Relaxed structures from a DFT study of Ta at the Σ11 (113)[1-10] symmetric tilt grain boundary in fcc Cu

They can include metastable forms and reference structures, such as a clean host or a free molecule. Learned potentials proposed many of the starting structures, and made any amorphous part.

A slab (Cu175Ta), relaxed in r2SCAN with the first 24 atoms held:
176
Lattice="5.0567 -8.3857 0 5.0567 8.3857 0 0 0 35.59" pbc="T T F"
Cu 3.157 -3.975 16.061
Cu 5.686 -3.975 16.061
Cu 1.893 0.218 16.061
Cu 4.422 0.218 16.061
Cu 6.95 0.218 16.061
Cu 9.479 0.218 16.061
Cu 3.157 4.411 16.061
Cu 5.686 4.411 16.061
Cu 5.686 -6.247 17.254
Cu 1.893 -2.054 17.254
Cu 4.422 -2.054 17.254
Cu 6.95 -2.054 17.254
Cu 3.158 2.139 17.254
Cu 5.686 2.139 17.254
Cu 8.214 2.139 17.254
Cu 4.422 6.332 17.254
Cu 3.157 -3.977 18.452
Cu 5.686 -3.977 18.452
Cu 1.893 0.216 18.452
Cu 4.422 0.216 18.452
Cu 6.95 0.216 18.452
Cu 9.479 0.216 18.452
Cu 3.157 4.409 18.452
Cu 5.686 4.409 18.452
Cu 4.448 -4.37 6.507
Cu 6.976 -4.37 6.508
Cu 0.656 -0.178 6.508
Cu 3.184 -0.177 6.508
Cu 5.712 -0.177 6.508
Cu 8.241 -0.177 6.508
Cu 4.448 4.015 6.507
Cu 6.976 4.016 6.508
Cu 4.448 -6.658 7.433
Cu 3.184 -2.465 7.432
Cu 5.712 -2.465 7.432
Cu 8.241 -2.465 7.432
Cu 1.92 1.729 7.43
Cu 4.448 1.728 7.433
Cu 6.977 1.728 7.433
Cu 5.713 5.921 7.433
Cu 3.182 -4.776 8.56
Cu 5.71 -4.777 8.56
Cu 1.918 -0.584 8.561
Cu 4.446 -0.584 8.56
Cu 6.974 -0.583 8.56
Cu 9.503 -0.584 8.56
Cu 3.182 3.609 8.56
Cu 5.71 3.61 8.56
Cu 5.708 -7.045 9.624
Cu 1.915 -2.851 9.625
Cu 4.443 -2.852 9.625
Cu 6.972 -2.851 9.624
Cu 3.179 1.341 9.624
Cu 5.708 1.341 9.626
Cu 8.236 1.341 9.626
Cu 4.443 5.534 9.625
Cu 4.44 -5.135 10.71
Cu 6.968 -5.134 10.709
Cu 0.647 -0.942 10.71
Cu 3.176 -0.942 10.71
Cu 5.704 -0.942 10.71
Cu 8.232 -0.942 10.709
Cu 4.44 3.251 10.71
Cu 6.968 3.251 10.71
Cu 3.171 -3.225 11.782
Cu 5.699 -3.225 11.783
Cu 1.906 0.968 11.783
Cu 4.434 0.968 11.782
Cu 6.963 0.968 11.784
Cu 9.492 0.968 11.782
Cu 3.17 5.161 11.782
Cu 5.699 5.161 11.782
Cu 5.695 -5.515 12.87
Cu 1.902 -1.323 12.87
Cu 4.431 -1.322 12.871
Cu 6.959 -1.323 12.871
Cu 3.167 2.871 12.871
Cu 5.695 2.871 12.871
Cu 8.223 2.871 12.87
Cu 4.43 7.064 12.871
Cu 4.427 -3.604 13.929
Cu 6.955 -3.605 13.929
Cu 0.634 0.588 13.928
Cu 3.163 0.588 13.929
Cu 5.69 0.588 13.928
Cu 8.22 0.588 13.928
Cu 4.427 4.782 13.929
Cu 6.955 4.781 13.928
Cu 4.425 -5.892 15.045
Cu 3.161 -1.7 15.045
Cu 5.69 -1.7 15.046
Cu 8.217 -1.7 15.046
Cu 1.896 2.492 15.046
Cu 4.425 2.494 15.045
Cu 6.953 2.493 15.045
Cu 5.689 6.686 15.045
Cu 4.427 -5.892 19.461
Cu 3.16 -1.701 19.459
Cu 5.69 -1.702 19.464
Cu 8.218 -1.702 19.463
Cu 1.897 2.491 19.462
Cu 4.424 2.492 19.461
Cu 6.954 2.495 19.461
Cu 5.691 6.685 19.459
Cu 4.43 -3.601 20.589
Cu 6.958 -3.607 20.592
Cu 0.637 0.589 20.587
Cu 3.166 0.589 20.587
Cu 5.699 0.589 20.579
Cu 8.219 0.589 20.579
Cu 4.429 4.785 20.589
Cu 6.958 4.783 20.59
Cu 5.697 -5.512 21.64
Cu 1.905 -1.321 21.632
Cu 4.434 -1.322 21.635
Cu 6.963 -1.324 21.637
Cu 3.17 2.874 21.639
Cu 5.697 2.872 21.633
Cu 8.226 2.871 21.633
Cu 4.434 7.063 21.636
Cu 3.172 -3.221 22.736
Cu 5.704 -3.221 22.743
Cu 1.909 0.979 22.725
Cu 4.448 0.965 22.718
Cu 6.965 0.963 22.731
Cu 9.483 0.965 22.72
Cu 3.171 5.164 22.744
Cu 5.701 5.166 22.737
Cu 4.434 -5.127 23.794
Cu 6.969 -5.129 23.814
Cu 0.655 -0.934 23.794
Cu 3.17 -0.937 23.793
Cu 5.701 -0.936 23.808
Cu 8.236 -0.935 23.807
Cu 6.969 3.246 23.789
Cu 4.447 3.259 23.794
Cu 5.688 -7.044 24.869
Cu 1.915 -2.869 24.892
Cu 4.431 -2.826 24.892
Cu 6.972 -2.832 24.903
Cu 3.202 1.338 24.868
Cu 5.714 1.343 24.888
Cu 8.23 1.344 24.887
Cu 4.456 5.563 24.893
Cu 3.174 -4.768 25.965
Cu 5.686 -4.724 25.962
Cu 1.92 -0.606 25.966
Cu 4.439 -0.57 25.987
Cu 6.976 -0.567 25.972
Cu 9.513 -0.568 25.988
Cu 5.719 3.615 25.964
Cu 3.207 3.661 25.961
Cu 6.981 1.682 27.042
Cu 4.412 -6.703 27.072
Cu 3.192 -2.516 27.063
Cu 5.72 -2.49 27.068
Cu 8.237 -2.489 27.068
Ta 1.924 1.728 27.139
Cu 4.494 1.682 27.073
Cu 5.708 5.869 27.061
Cu 4.453 -4.418 28.168
Cu 0.644 -0.243 28.24
Cu 3.204 -0.244 28.24
Cu 5.719 -0.207 28.183
Cu 8.243 -0.207 28.184
Cu 4.452 3.966 28.165
Cu 6.981 3.977 28.169
Cu 6.981 -4.323 28.286
Cu 1.924 -2.155 29.123
Cu 4.475 -2.163 29.14
Cu 5.747 2.071 29.12
Cu 8.219 2.071 29.12
Cu 4.43 6.222 29.139
Cu 6.981 -2.038 29.16
Cu 5.698 -6.288 29.259
Cu 3.212 2.097 29.259

A slab (Cu175Ta), relaxed in r2SCAN with the first 24 atoms held:
176
Lattice="5.0567 -8.3857 0 5.0567 8.3857 0 0 0 35.59" pbc="T T F"
Cu 3.157 -3.975 16.061
Cu 5.686 -3.975 16.061
Cu 1.893 0.218 16.061
Cu 4.422 0.218 16.061
Cu 6.95 0.218 16.061
Cu 9.479 0.218 16.061
Cu 3.157 4.411 16.061
Cu 5.686 4.411 16.061
Cu 5.686 -6.247 17.254
Cu 1.893 -2.054 17.254
Cu 4.422 -2.054 17.254
Cu 6.95 -2.054 17.254
Cu 3.158 2.139 17.254
Cu 5.686 2.139 17.254
Cu 8.214 2.139 17.254
Cu 4.422 6.332 17.254
Cu 3.157 -3.977 18.452
Cu 5.686 -3.977 18.452
Cu 1.893 0.216 18.452
Cu 4.422 0.216 18.452
Cu 6.95 0.216 18.452
Cu 9.479 0.216 18.452
Cu 3.157 4.409 18.452
Cu 5.686 4.409 18.452
Cu 4.448 -4.371 6.507
Cu 6.977 -4.372 6.507
Cu 0.656 -0.178 6.507
Cu 3.184 -0.178 6.507
Cu 5.712 -0.179 6.507
Cu 8.241 -0.179 6.507
Cu 4.448 4.015 6.507
Cu 6.977 4.014 6.507
Cu 4.448 -6.658 7.43
Cu 3.184 -2.465 7.431
Cu 5.713 -2.466 7.432
Cu 8.241 -2.466 7.432
Cu 1.92 1.727 7.432
Cu 4.449 1.727 7.431
Cu 6.977 1.727 7.432
Cu 5.713 5.92 7.431
Cu 3.182 -4.777 8.559
Cu 5.71 -4.777 8.559
Cu 1.918 -0.584 8.559
Cu 4.446 -0.585 8.559
Cu 6.975 -0.585 8.56
Cu 9.503 -0.584 8.559
Cu 3.182 3.608 8.559
Cu 5.71 3.608 8.56
Cu 5.707 -7.045 9.624
Cu 1.915 -2.852 9.624
Cu 4.444 -2.852 9.624
Cu 6.972 -2.853 9.625
Cu 3.18 1.341 9.624
Cu 5.708 1.34 9.624
Cu 8.236 1.34 9.624
Cu 4.443 5.534 9.624
Cu 4.44 -5.135 10.71
Cu 6.968 -5.135 10.709
Cu 0.647 -0.942 10.709
Cu 3.176 -0.942 10.709
Cu 5.704 -0.942 10.71
Cu 8.232 -0.942 10.71
Cu 4.44 3.251 10.71
Cu 6.968 3.251 10.709
Cu 3.171 -3.225 11.782
Cu 5.698 -3.225 11.783
Cu 1.906 0.968 11.781
Cu 4.435 0.968 11.783
Cu 6.963 0.968 11.782
Cu 9.491 0.967 11.783
Cu 3.171 5.16 11.782
Cu 5.699 5.16 11.782
Cu 5.695 -5.515 12.87
Cu 1.903 -1.323 12.87
Cu 4.431 -1.323 12.87
Cu 6.959 -1.323 12.871
Cu 3.166 2.87 12.87
Cu 5.696 2.87 12.871
Cu 8.223 2.87 12.871
Cu 4.431 7.062 12.87
Cu 4.427 -3.605 13.929
Cu 6.956 -3.605 13.927
Cu 0.635 0.588 13.927
Cu 3.162 0.588 13.928
Cu 5.691 0.588 13.929
Cu 8.22 0.588 13.929
Cu 4.428 4.78 13.929
Cu 6.955 4.78 13.927
Cu 4.425 -5.893 15.045
Cu 3.161 -1.7 15.046
Cu 5.689 -1.7 15.046
Cu 8.218 -1.7 15.046
Cu 1.897 2.493 15.046
Cu 4.425 2.492 15.045
Cu 6.953 2.493 15.047
Cu 5.69 6.686 15.045
Cu 4.426 -5.894 19.464
Cu 3.161 -1.7 19.46
Cu 5.69 -1.7 19.46
Cu 8.219 -1.7 19.46
Cu 1.897 2.494 19.459
Cu 4.425 2.491 19.464
Cu 6.954 2.492 19.456
Cu 5.69 6.685 19.46
Cu 4.432 -3.602 20.585
Cu 6.959 -3.602 20.585
Cu 0.639 0.591 20.587
Cu 3.165 0.592 20.586
Cu 5.695 0.59 20.587
Cu 8.223 0.591 20.586
Cu 4.429 4.782 20.586
Cu 6.958 4.784 20.588
Cu 5.699 -5.513 21.636
Cu 1.906 -1.32 21.636
Cu 4.435 -1.318 21.63
Cu 6.962 -1.322 21.634
Cu 3.167 2.874 21.636
Cu 5.701 2.873 21.631
Cu 8.224 2.873 21.631
Cu 4.433 7.067 21.63
Cu 3.175 -3.223 22.73
Cu 5.701 -3.221 22.733
Cu 1.909 0.974 22.736
Cu 4.438 0.972 22.733
Cu 6.966 0.968 22.73
Cu 9.494 0.973 22.732
Cu 3.174 5.166 22.733
Cu 5.699 5.164 22.73
Cu 4.443 -5.13 23.797
Cu 6.97 -5.117 23.805
Cu 0.647 -0.935 23.794
Cu 3.178 -0.936 23.792
Cu 5.705 -0.938 23.797
Cu 8.234 -0.936 23.798
Cu 4.44 3.254 23.797
Cu 6.969 3.255 23.794
Cu 5.715 -7.027 24.884
Cu 1.917 -2.85 24.877
Cu 4.44 -2.848 24.882
Cu 6.974 -2.843 24.887
Cu 3.176 1.357 24.883
Cu 5.711 1.35 24.884
Cu 8.238 1.351 24.885
Cu 4.45 5.537 24.883
Cu 1.919 -0.573 25.949
Cu 4.432 -0.553 25.946
Cu 9.52 -0.551 25.946
Cu 3.182 -4.761 25.961
Cu 5.717 -4.751 26.003
Cu 6.976 -0.551 25.96
Cu 3.182 3.633 26.001
Cu 5.716 3.624 25.961
Cu 4.456 -6.691 27.037
Cu 3.179 -2.499 27.037
Cu 5.701 -2.45 27.017
Cu 8.254 -2.449 27.016
Cu 1.922 1.689 27.05
Cu 4.444 1.693 27.036
Cu 6.979 1.709 27.039
Cu 5.72 5.887 27.036
Cu 3.18 -0.228 28.148
Cu 5.689 -0.159 28.142
Cu 8.271 -0.159 28.142
Cu 4.406 -4.414 28.184
Cu 0.665 -0.228 28.15
Cu 4.503 3.973 28.183
Cu 6.982 4.001 28.168
Ta 6.983 -4.311 28.342
Cu 1.924 -2.115 29.106
Cu 4.498 -2.136 29.101
Cu 5.734 2.084 29.111
Cu 8.229 2.085 29.112
Cu 4.403 6.248 29.099
Cu 5.685 -6.365 29.161
Cu 6.979 -1.92 29.189
Cu 3.224 2.019 29.16

A slab (Cu175Ta, net moment 1 μB), relaxed in r2SCAN with the first 24 atoms held:
176
Lattice="5.0567 -8.3857 0 5.0567 8.3857 0 0 0 35.59" pbc="T T F"
Cu 3.157 -3.975 16.061
Cu 5.686 -3.975 16.061
Cu 1.893 0.218 16.061
Cu 4.422 0.218 16.061
Cu 6.95 0.218 16.061
Cu 9.479 0.218 16.061
Cu 3.157 4.411 16.061
Cu 5.686 4.411 16.061
Cu 5.686 -6.247 17.254
Cu 1.893 -2.054 17.254
Cu 4.422 -2.054 17.254
Cu 6.95 -2.054 17.254
Cu 3.158 2.139 17.254
Cu 5.686 2.139 17.254
Cu 8.214 2.139 17.254
Cu 4.422 6.332 17.254
Cu 3.157 -3.977 18.452
Cu 5.686 -3.977 18.452
Cu 1.893 0.216 18.452
Cu 4.422 0.216 18.452
Cu 6.95 0.216 18.452
Cu 9.479 0.216 18.452
Cu 3.157 4.409 18.452
Cu 5.686 4.409 18.452
Cu 4.448 -4.371 6.505
Cu 6.977 -4.371 6.506
Cu 0.656 -0.179 6.506
Cu 3.184 -0.179 6.505
Cu 5.712 -0.178 6.505
Cu 8.24 -0.179 6.506
Cu 4.448 4.014 6.505
Cu 6.977 4.014 6.505
Cu 4.448 -6.658 7.43
Cu 3.184 -2.466 7.43
Cu 5.712 -2.465 7.429
Cu 8.241 -2.466 7.43
Cu 1.92 1.727 7.43
Cu 4.448 1.727 7.43
Cu 6.976 1.727 7.43
Cu 5.713 5.92 7.43
Cu 3.182 -4.777 8.558
Cu 5.71 -4.777 8.558
Cu 1.918 -0.585 8.559
Cu 4.446 -0.584 8.558
Cu 6.974 -0.584 8.558
Cu 9.503 -0.584 8.559
Cu 3.182 3.608 8.558
Cu 5.71 3.609 8.558
Cu 5.707 -7.045 9.623
Cu 1.915 -2.852 9.623
Cu 4.443 -2.852 9.623
Cu 6.972 -2.852 9.623
Cu 3.179 1.341 9.624
Cu 5.707 1.341 9.623
Cu 8.235 1.341 9.623
Cu 4.443 5.534 9.623
Cu 4.44 -5.135 10.708
Cu 6.968 -5.135 10.708
Cu 0.647 -0.942 10.71
Cu 3.175 -0.942 10.708
Cu 5.704 -0.942 10.708
Cu 8.232 -0.942 10.708
Cu 4.439 3.251 10.708
Cu 6.968 3.251 10.708
Cu 3.17 -3.225 11.781
Cu 5.699 -3.225 11.781
Cu 1.906 0.968 11.781
Cu 4.435 0.968 11.782
Cu 6.963 0.968 11.782
Cu 9.491 0.967 11.781
Cu 3.17 5.161 11.781
Cu 5.699 5.161 11.782
Cu 5.695 -5.516 12.87
Cu 1.903 -1.323 12.871
Cu 4.431 -1.322 12.869
Cu 6.959 -1.323 12.869
Cu 3.166 2.87 12.869
Cu 5.695 2.871 12.869
Cu 8.223 2.87 12.869
Cu 4.43 7.063 12.871
Cu 4.427 -3.605 13.928
Cu 6.955 -3.605 13.928
Cu 0.634 0.588 13.928
Cu 3.162 0.588 13.928
Cu 5.691 0.588 13.928
Cu 8.219 0.588 13.928
Cu 4.426 4.78 13.928
Cu 6.955 4.78 13.928
Cu 4.425 -5.893 15.046
Cu 3.161 -1.7 15.046
Cu 5.689 -1.7 15.044
Cu 8.217 -1.7 15.046
Cu 1.897 2.493 15.046
Cu 4.425 2.493 15.045
Cu 6.953 2.493 15.045
Cu 5.689 6.685 15.045
Cu 4.425 -5.894 19.462
Cu 3.162 -1.701 19.459
Cu 5.69 -1.701 19.462
Cu 8.217 -1.702 19.46
Cu 1.897 2.492 19.462
Cu 4.425 2.491 19.462
Cu 6.954 2.492 19.462
Cu 5.689 6.684 19.462
Cu 4.431 -3.603 20.589
Cu 6.957 -3.603 20.589
Cu 0.638 0.589 20.589
Cu 3.165 0.588 20.588
Cu 5.694 0.586 20.579
Cu 8.223 0.587 20.588
Cu 4.428 4.78 20.587
Cu 6.96 4.781 20.586
Cu 5.697 -5.514 21.638
Cu 1.906 -1.324 21.633
Cu 4.434 -1.324 21.637
Cu 6.961 -1.324 21.637
Cu 3.166 2.87 21.637
Cu 5.697 2.871 21.634
Cu 8.228 2.87 21.637
Cu 4.432 7.062 21.633
Cu 3.175 -3.226 22.735
Cu 5.701 -3.227 22.741
Cu 1.909 0.967 22.735
Cu 4.441 0.969 22.723
Cu 6.96 0.969 22.723
Cu 9.491 0.967 22.735
Cu 3.17 5.161 22.735
Cu 5.701 5.16 22.73
Cu 4.44 -5.129 23.81
Cu 6.967 -5.129 23.811
Cu 0.647 -0.944 23.795
Cu 3.183 -0.941 23.798
Cu 5.705 -0.941 23.803
Cu 8.226 -0.939 23.798
Cu 4.44 3.254 23.799
Cu 6.968 3.253 23.799
Cu 5.708 -7.035 24.873
Cu 1.921 -2.852 24.883
Cu 4.447 -2.846 24.899
Cu 6.97 -2.846 24.899
Cu 3.192 1.341 24.873
Cu 5.708 1.334 24.879
Cu 8.223 1.344 24.874
Cu 4.439 5.534 24.884
Cu 1.926 -0.569 25.943
Cu 9.499 -0.569 25.945
Cu 3.182 -4.757 25.971
Cu 5.711 -4.754 25.996
Cu 4.447 -0.563 25.984
Cu 6.978 -0.562 25.984
Cu 3.184 3.627 25.97
Cu 5.712 3.612 25.956
Cu 4.437 -6.687 27.015
Cu 3.18 -2.474 27.035
Cu 5.713 -2.478 27.049
Cu 8.247 -2.474 27.036
Cu 1.93 1.698 27.014
Cu 4.457 1.705 27.033
Cu 6.969 1.705 27.034
Cu 5.714 5.867 27.008
Cu 0.658 -0.253 28.104
Cu 4.448 -4.362 28.214
Cu 6.979 -4.362 28.211
Cu 5.714 -0.169 28.179
Cu 3.17 -0.147 28.22
Cu 8.259 -0.148 28.221
Cu 4.457 4.025 28.159
Cu 6.971 4.025 28.16
Cu 1.918 -2.093 29.091
Cu 4.444 -2.073 29.095
Cu 6.986 -2.073 29.096
Cu 5.713 2.109 29.112
Cu 8.187 2.149 29.124
Cu 3.24 2.151 29.123
Cu 4.455 6.293 29.091
Ta 5.714 -6.394 29.194
